Relaxed surfaces of FeMn (Pm-3m)

Miller indices refer to the conventional cell with roughly a = 2.9 Å. A slab's termination, or an adsorbate's site, needn't be the most stable one. Unless it was free, the lattice is the bulk crystal's, which may come from another functional.

A (110) slab (10 Fe and 10 Mn atoms), relaxed in r2SCAN:
20
Lattice="4.1302 0 0 0 5.9379 0 0 0 22.5404" pbc="T T F"
Mn 2.065 1.437 7.055
Mn 2.065 4.406 7.055
Fe 0 0.024 7.254
Fe 0 2.993 7.254
Fe 2.065 0.029 9.164
Mn 0 1.463 9.235
Fe 2.065 2.998 9.164
Mn 0 4.432 9.235
Fe 0 0.041 11.27
Mn 2.065 1.472 11.27
Fe 0 3.01 11.27
Mn 2.065 4.441 11.27
Mn 0 1.463 13.306
Mn 0 4.432 13.306
Fe 2.065 0.029 13.376
Fe 2.065 2.998 13.376
Fe 0 0.024 15.287
Fe 0 2.993 15.287
Mn 2.065 1.437 15.485
Mn 2.065 4.406 15.485

A (100) slab (6 Fe and 6 Mn atoms, net moment 0.3 μB), relaxed in r2SCAN with the first 6 atoms held:
12
Lattice="2.9205 0 0 0 2.9205 0 0 0 30.6684" pbc="T T F"
Fe 0 0 11.652
Mn 1.46 1.46 13.078
Fe 0 0 14.621
Mn 1.46 1.46 16.047
Fe 0 0 17.59
Mn 1.46 1.46 19.016
Mn 1.46 1.46 7.063
Fe 0 0 8.644
Mn 1.46 1.46 10.112
Fe 0 0 20.561
Mn 1.46 1.46 22.025
Fe 0 0 23.563

A (210) slab (8 Fe and 8 Mn atoms, net moment 0.8 μB), relaxed in r2SCAN with the first 6 atoms held:
16
Lattice="2.9205 0 0 0 6.6173 0 0 0 24.0815" pbc="T T F"
Mn 1.46 3.325 10.39
Fe 0 1.402 11.071
Mn 1.46 5.989 11.7
Fe 0 4.066 12.381
Mn 1.46 2.036 13.01
Fe 0 0.113 13.692
Fe 0 0.14 7.294
Mn 1.46 4.603 7.708
Fe 0 2.573 8.474
Mn 1.46 0.683 9.146
Fe 0 5.351 9.741
Mn 1.46 4.695 14.278
Fe 0 2.762 14.931
Mn 1.46 0.821 15.718
Fe 0 5.362 16.228
Mn 1.46 3.342 16.918

A (111) slab (14 Fe and 14 Mn atoms), relaxed in r2SCAN with the first 12 atoms held:
28
Lattice="4.1302 0 0 0 7.2331 0 0 0 25.3333" pbc="T T F"
Mn 2.065 1.273 10.531
Mn 0 4.89 10.531
Fe 0 2.541 11.412
Fe 2.065 6.157 11.412
Mn 0 0.094 12.226
Mn 2.065 3.711 12.226
Fe 2.065 1.361 13.107
Fe 0 4.978 13.107
Mn 0 2.532 13.921
Mn 2.065 6.148 13.921
Fe 0 0.182 14.803
Fe 2.065 3.799 14.803
Mn 2.065 3.537 7.117
Mn 0 7.153 7.117
Fe 2.065 1.158 8.209
Fe 0 4.774 8.209
Mn 0 2.391 8.698
Mn 2.065 6.007 8.698
Fe 0 0.05 9.697
Fe 2.065 3.667 9.697
Mn 2.065 1.36 15.592
Mn 0 4.976 15.592
Fe 0 2.607 16.624
Fe 2.065 6.223 16.624
Mn 0 0.198 17.249
Mn 2.065 3.814 17.249
Fe 2.065 1.454 18.027
Fe 0 5.071 18.027

A (310) slab (24 Fe and 24 Mn atoms), relaxed in r2SCAN:
48
Lattice="5.9379 0 0 0 9.2354 0 0 0 24.439" pbc="T T F"
Mn 1.46 4.566 7.099
Mn 4.429 4.566 7.099
Fe 2.937 8.891 7.294
Fe 5.906 8.891 7.294
Mn 1.459 1.79 7.952
Mn 4.428 1.79 7.952
Fe 0.041 6.494 8.096
Fe 3.01 6.494 8.096
Fe 0.018 3.666 8.931
Fe 2.987 3.666 8.931
Mn 1.439 8.279 9.076
Mn 4.408 8.279 9.076
Fe 0.01 0.911 9.87
Fe 2.979 0.911 9.87
Mn 1.456 5.501 9.922
Mn 4.425 5.501 9.922
Mn 1.451 2.779 10.8
Mn 4.42 2.779 10.8
Fe 0.02 7.372 10.866
Fe 2.989 7.372 10.866
Mn 1.452 0.022 11.739
Mn 4.421 0.022 11.739
Fe 0.025 4.597 11.779
Fe 2.994 4.597 11.779
Fe 0.025 1.868 12.66
Fe 2.994 1.868 12.66
Mn 1.452 6.443 12.7
Mn 4.421 6.443 12.7
Mn 1.451 3.686 13.638
Mn 4.42 3.686 13.638
Fe 0.02 8.329 13.573
Fe 2.989 8.329 13.573
Mn 1.456 0.964 14.517
Mn 4.425 0.964 14.517
Fe 0.01 5.553 14.569
Fe 2.979 5.553 14.569
Mn 1.439 7.421 15.363
Mn 4.408 7.421 15.363
Fe 0.018 2.798 15.508
Fe 2.987 2.798 15.508
Fe 0.041 9.207 16.343
Fe 3.01 9.207 16.343
Mn 1.459 4.675 16.487
Mn 4.428 4.675 16.487
Fe 2.937 6.81 17.145
Fe 5.906 6.81 17.145
Mn 1.46 1.898 17.34
Mn 4.429 1.898 17.34
